Relaxed surfaces of Cu3Mg2SbO6 (R-3c)

Miller indices refer to the conventional cell with roughly a = 5.3 Å, c = 34.4 Å. A slab's termination, or an adsorbate's site, needn't be the most stable one. Unless it was free, the lattice is the bulk crystal's, which may come from another functional.

A (11-20) slab (24 Cu, 16 Mg, 48 O and 8 Sb atoms), relaxed in r2SCAN:
96
Lattice="9.268 0 0 3.0893 11.461 0 0 0 24.2757" pbc="T T F"
O 4.667 1.021 7.214
O 1.511 4.71 7.214
O 7.793 1.025 7.263
O 1.472 1.08 7.276
Cu 4.789 2.801 7.28
Cu 1.39 2.929 7.28
Cu 7.723 2.865 7.314
O 4.707 4.651 7.276
O 7.653 4.706 7.263
Mg 6.149 0.183 8.092
Mg 3.137 0.268 8.08
Mg 3.042 5.463 8.08
Mg 9.298 5.548 8.092
Sb 9.28 0.166 8.164
Sb 6.167 5.564 8.164
O 4.688 6.754 8.851
O 7.634 6.76 8.874
Cu 4.634 8.596 8.94
O 4.58 10.437 8.851
O 10.902 10.432 8.874
O 10.823 6.771 9.067
Cu 7.599 8.584 9.105
Cu 10.937 8.608 9.105
O 7.713 10.42 9.067
O 9.276 1.031 9.912
Cu 6.11 2.846 9.931
Cu 9.337 2.884 9.931
O 6.171 4.699 9.912
O 3.133 1.022 9.994
O 6.136 1.005 9.986
Cu 3.089 2.865 10.037
O 3.046 4.709 9.994
O 9.311 4.725 9.986
Mg 4.623 5.772 10.807
Mg 7.727 5.751 10.81
Sb 10.815 5.759 10.787
Mg 4.645 11.419 10.807
Sb 7.721 11.433 10.787
Mg 10.809 11.44 10.81
Cu 9.268 8.596 11.648
O 3.028 6.772 11.659
O 9.328 6.766 11.655
Cu 3.032 8.608 11.748
Cu 6.236 8.583 11.748
O 6.24 10.419 11.659
O 9.208 10.426 11.655
O 6.178 6.747 11.769
O 3.09 10.445 11.769
O 4.634 1.016 12.507
Cu 1.487 2.878 12.528
Cu 4.691 2.853 12.528
O 1.545 4.714 12.507
O 1.484 1.042 12.617
O 7.783 1.035 12.621
Cu 7.723 2.865 12.627
O 4.695 4.689 12.617
O 7.663 4.695 12.621
Mg 3.079 0.042 13.469
Mg 6.182 0.021 13.466
Sb 9.271 0.028 13.489
Mg 3.1 5.689 13.469
Sb 6.176 5.702 13.489
Mg 9.264 5.709 13.466
Cu 4.634 8.596 14.239
O 7.681 6.736 14.289
O 4.677 6.752 14.282
Cu 7.654 8.577 14.344
Cu 10.882 8.615 14.344
O 4.591 10.439 14.282
O 10.855 10.456 14.289
O 10.821 6.762 14.363
O 7.715 10.43 14.363
O 9.279 1.041 15.209
Cu 6.055 2.853 15.171
Cu 9.392 2.877 15.171
O 6.168 4.69 15.209
Cu 3.089 2.865 15.335
O 3.143 1.024 15.424
O 6.089 1.029 15.402
O 3.036 4.707 15.424
O 9.357 4.701 15.402
Sb 10.825 5.897 16.112
Sb 7.711 11.295 16.112
Mg 7.694 5.913 16.183
Mg 4.681 5.998 16.195
Mg 4.587 11.193 16.195
Mg 10.842 11.278 16.183
O 3.016 6.81 17
O 9.338 6.755 17.012
Cu 6.334 8.532 16.996
Cu 9.268 8.596 16.962
Cu 2.934 8.66 16.996
O 6.252 10.381 17
O 9.198 10.436 17.012
O 6.212 6.751 17.062
O 3.056 10.44 17.062

A (10-10) slab (42 Cu, 28 Mg, 84 O and 14 Sb atoms), relaxed in r2SCAN:
168
Lattice="5.3509 0 0 0 34.383 0 0 0 23.7259" pbc="T T F"
Sb 2.668 5.77 7.155
Sb 2.682 22.961 7.155
O 4.427 0.997 7.299
O 1.013 10.47 7.263
O 4.215 12.563 7.288
O 4.299 16.15 7.314
O 0.924 18.189 7.299
O 4.338 27.661 7.263
O 1.136 29.755 7.288
O 1.052 33.342 7.314
O 4.347 4.577 7.448
Mg 2.621 11.503 7.39
Mg 2.619 17.182 7.374
O 1.004 21.768 7.448
Mg 2.73 28.695 7.39
Mg 2.732 34.373 7.374
O 0.995 6.96 7.476
Cu 1.056 8.73 7.52
Cu 4.223 14.313 7.461
O 4.356 24.151 7.476
Cu 4.295 25.921 7.52
Cu 1.128 31.505 7.461
Cu 4.388 2.816 7.56
Cu 0.963 20.008 7.56
Mg 5.288 11.492 8.602
Mg 0.063 28.684 8.602
O 1.746 1.082 8.732
Cu 1.765 2.917 8.715
O 1.788 4.729 8.66
Mg 5.344 5.765 8.715
O 3.542 6.778 8.684
Sb 5.289 17.178 8.684
O 3.605 18.273 8.732
Cu 3.585 20.108 8.715
O 3.563 21.921 8.66
Mg 0.007 22.956 8.715
O 1.809 23.97 8.684
Sb 0.062 34.37 8.684
Cu 3.435 8.59 8.835
O 1.645 16.133 8.764
Cu 1.916 25.781 8.835
O 3.705 33.324 8.764
O 3.513 10.416 8.915
O 1.728 12.509 8.948
Cu 1.745 14.321 8.943
O 1.838 27.608 8.915
O 3.623 29.7 8.948
Cu 3.606 31.513 8.943
O 4.565 1.022 10.197
Cu 4.337 14.329 10.214
O 4.432 16.175 10.201
O 0.786 18.214 10.197
Cu 1.013 31.521 10.214
O 0.919 33.367 10.201
Mg 2.731 0.034 10.299
Cu 4.576 2.868 10.257
Mg 2.674 5.722 10.275
Mg 2.62 17.225 10.299
Cu 0.775 20.059 10.257
Mg 2.677 22.913 10.275
O 4.499 4.7 10.393
O 0.857 6.762 10.403
Cu 0.909 8.597 10.37
O 0.926 10.43 10.395
Sb 2.627 11.451 10.371
O 4.319 12.496 10.384
O 0.852 21.892 10.393
O 4.494 23.954 10.403
Cu 4.441 25.788 10.37
O 4.425 27.621 10.395
Sb 2.724 28.643 10.371
O 1.032 29.688 10.384
Cu 3.583 8.585 11.817
Mg 5.301 17.178 11.829
Cu 1.767 25.777 11.817
Mg 0.05 34.369 11.829
O 1.863 1.045 11.873
Cu 1.767 2.876 11.909
O 1.72 4.7 11.866
Sb 0 5.73 11.863
O 3.631 6.761 11.86
O 3.488 10.416 11.853
Mg 5.301 11.475 11.897
O 1.781 12.491 11.864
Cu 1.828 14.326 11.863
O 1.781 16.161 11.862
O 3.488 18.237 11.873
Cu 3.583 20.067 11.909
O 3.631 21.892 11.866
Sb 0 22.922 11.863
O 1.72 23.952 11.86
O 1.863 27.607 11.853
Mg 0.05 28.666 11.897
O 3.57 29.683 11.864
Cu 3.523 31.518 11.863
O 3.57 33.353 11.862
O 4.425 1.031 13.33
O 4.494 4.699 13.323
O 0.852 6.761 13.333
O 4.319 16.156 13.342
O 0.926 18.223 13.33
O 0.857 21.89 13.323
O 4.499 23.952 13.333
O 1.032 33.348 13.342
Sb 2.724 0.01 13.355
Cu 4.441 2.864 13.356
Mg 2.62 11.427 13.427
Sb 2.627 17.201 13.355
Cu 0.909 20.056 13.356
Mg 2.731 28.619 13.427
Mg 2.677 5.739 13.451
Cu 0.775 8.593 13.469
O 0.786 10.439 13.529
O 4.432 12.477 13.525
Cu 4.337 14.323 13.512
Mg 2.674 22.931 13.451
Cu 4.576 25.785 13.469
O 4.565 27.63 13.529
O 0.919 29.669 13.525
Cu 1.013 31.515 13.512
O 1.838 1.045 14.811
Cu 1.745 14.331 14.782
O 1.728 16.143 14.778
O 3.513 18.236 14.811
Cu 3.606 31.523 14.782
O 3.623 33.335 14.778
Cu 1.916 2.871 14.891
Cu 3.435 20.062 14.891
O 1.809 4.683 15.041
Mg 0.007 5.696 15.011
Cu 3.585 8.544 15.011
O 3.605 10.379 14.994
Sb 5.289 11.474 15.042
O 1.645 12.52 14.962
O 3.542 21.874 15.041
Mg 5.344 22.888 15.011
Cu 1.765 25.736 15.011
O 1.746 27.571 14.994
Sb 0.062 28.665 15.042
O 3.705 29.711 14.962
O 3.563 6.732 15.066
Mg 5.288 17.16 15.124
O 1.788 23.923 15.066
Mg 0.063 34.352 15.124
Cu 4.295 2.731 16.206
Cu 0.963 8.645 16.166
Cu 1.056 19.923 16.206
Cu 4.388 25.836 16.166
O 4.356 4.501 16.25
O 1.004 6.884 16.278
Cu 4.223 14.339 16.265
Mg 2.621 17.149 16.335
O 0.995 21.693 16.25
O 4.347 24.076 16.278
Cu 1.128 31.531 16.265
Mg 2.73 34.341 16.335
O 0.924 10.464 16.427
Mg 2.619 11.471 16.351
O 4.299 12.502 16.412
O 4.215 16.089 16.438
O 4.427 27.655 16.427
Mg 2.732 28.662 16.351
O 1.052 29.694 16.412
O 1.136 33.281 16.438
O 4.338 0.991 16.463
O 1.013 18.183 16.463
Sb 2.682 5.691 16.571
Sb 2.668 22.883 16.571

A (10-11) slab (18 Cu, 12 Mg, 36 O and 6 Sb atoms), relaxed in r2SCAN with the first 27 atoms held:
72
Lattice="5.3509 0 0 -2.6754 11.5646 0 0 0 27.8549" pbc="T T F"
Cu 1.744 3.261 11.51
Mg 0 0.399 11.826
O 1.815 1.439 11.752
O 0.851 10.968 12.021
Cu 0.812 9.138 12.207
O 0.851 7.308 12.393
Mg 2.675 6.312 12.588
O -0.86 5.272 12.662
Cu 4.419 3.449 12.904
O 4.386 1.636 13.212
Sb 2.675 0.619 13.355
O -1.711 11.167 13.498
Cu -1.744 9.353 13.806
O 3.536 7.531 14.049
Mg 0 6.49 14.122
O 1.825 5.495 14.318
Cu 1.863 3.665 14.503
O 1.825 1.835 14.689
Mg 0 0.839 14.884
O 0.86 11.363 14.958
Cu 0.932 9.541 15.2
O 0.965 7.728 15.509
Sb 2.675 6.711 15.651
O -0.965 5.694 15.794
Cu 4.419 3.88 16.102
O 4.491 2.058 16.345
Mg 2.675 1.018 16.419
O 4.424 0.769 7.204
Mg 0.05 11.456 7.419
O -1.581 10.329 7.546
O 3.781 6.773 7.896
Cu -1.517 8.537 7.91
O 1.622 4.646 8.15
Mg 0.012 5.694 8.106
Cu 1.587 2.935 8.55
Sb 0.01 0.007 8.668
O 1.702 1.101 8.667
O 0.984 10.513 8.98
Mg 2.694 5.859 9.32
Cu 0.876 8.735 9.299
O 0.907 6.928 9.503
O -0.875 4.841 9.769
Cu 4.589 3.022 9.95
O 4.516 1.208 10.113
Mg 2.679 0.229 10.292
O -1.819 10.755 10.358
Cu -1.719 8.928 10.563
O 3.662 7.121 10.938
Sb 0.004 6.083 11.058
O 1.706 5.07 11.241
O 0.86 0.073 16.653
Cu -1.843 9.766 16.854
Cu 1.72 3.999 17.01
O -1.829 7.92 16.976
O 1.789 5.851 17.155
Mg -0.019 6.906 17.228
Sb -0.064 1.195 18.038
O 1.593 2.386 18.043
O 3.604 0.101 18.06
Cu 0.896 9.818 18.382
O 0.876 8.011 18.737
Mg 2.645 6.972 18.807
O -0.93 5.966 18.884
Cu 4.305 4.152 19.05
O 4.265 2.329 19.298
Cu 1.55 4.075 19.326
Mg 2.62 1.241 19.383
O 0.907 0.293 19.502
Cu -1.729 10.004 19.553
O -1.686 8.266 19.942
O 1.605 5.717 20.059
Sb -0.014 7.08 20.323
